Relaxed crystal structures

Fe (Im-3m), relaxed in PBE:
{"group": "Im-3m", "cell": {"a": 2.832}, "sites": [["Fe", "2a", 0, 0, 0]]}

TiFe2As (I4/mmm), relaxed in PBE:
{"group": "I4/mmm", "cell": {"a": 4.173, "c": 5.63}, "sites": [["Ti", "2a", 0, 0, 0], ["Fe", "4d", 0, 0.5, 0.25], ["As", "2b", 0, 0, 0.5]]}

TiMnFe4Si2 (I41/amd), relaxed in PBE:
{"group": "I4_1/amd", "origin": 1, "cell": {"a": 5.635, "c": 11.286}, "sites": [["Ti", "4a", 0, 0, 0], ["Mn", "4b", 0, 0, 0.5], ["Si", "8e", 0, 0, 0.2494], ["Fe", "16f", 0.2569, 0.25, 0.125]]}

VMnFe4Si2 (I41/amd), relaxed in PBE:
{"group": "I4_1/amd", "origin": 1, "cell": {"a": 5.615, "c": 11.163}, "sites": [["V", "4a", 0, 0, 0], ["Mn", "4b", 0, 0, 0.5], ["Si", "8e", 0, 0, 0.2509], ["Fe", "16f", 0.2479, 0.25, 0.125]]}

TiCrFe4Si2 (I41/amd), relaxed in PBE:
{"group": "I4_1/amd", "origin": 1, "cell": {"a": 5.64, "c": 11.294}, "sites": [["Ti", "4a", 0, 0, 0], ["Cr", "4b", 0, 0, 0.5], ["Si", "8e", 0, 0, 0.2508], ["Fe", "16f", 0.2543, 0.25, 0.125]]}

TiMnFe4Si2 (R-3m), relaxed in PBE:
{"group": "R-3m", "cell": {"a": 3.987, "c": 19.53}, "sites": [["Ti", "3a", 0, 0, 0], ["Mn", "3b", 0, 0, 0.5], ["Si", "6c", 0, 0, 0.2486], ["Fe", "6c", 0, 0, 0.1258], ["Fe", "6c", 0, 0, 0.3763]]}

Fe2MnAl (Fm-3m), relaxed in PBE:
{"group": "Fm-3m", "cell": {"a": 5.67}, "sites": [["Al", "4a", 0, 0, 0], ["Mn", "4b", 0.5, 0.5, 0.5], ["Fe", "8c", 0.25, 0.25, 0.25]]}

TiMnFe4Si2 (P4/mmm), relaxed in PBE:
{"group": "P4/mmm", "cell": {"a": 3.985, "c": 5.641}, "sites": [["Ti", "1a", 0, 0, 0], ["Mn", "1d", 0.5, 0.5, 0.5], ["Si", "1b", 0, 0, 0.5], ["Si", "1c", 0.5, 0.5, 0], ["Fe", "4i", 0, 0.5, 0.2562]]}
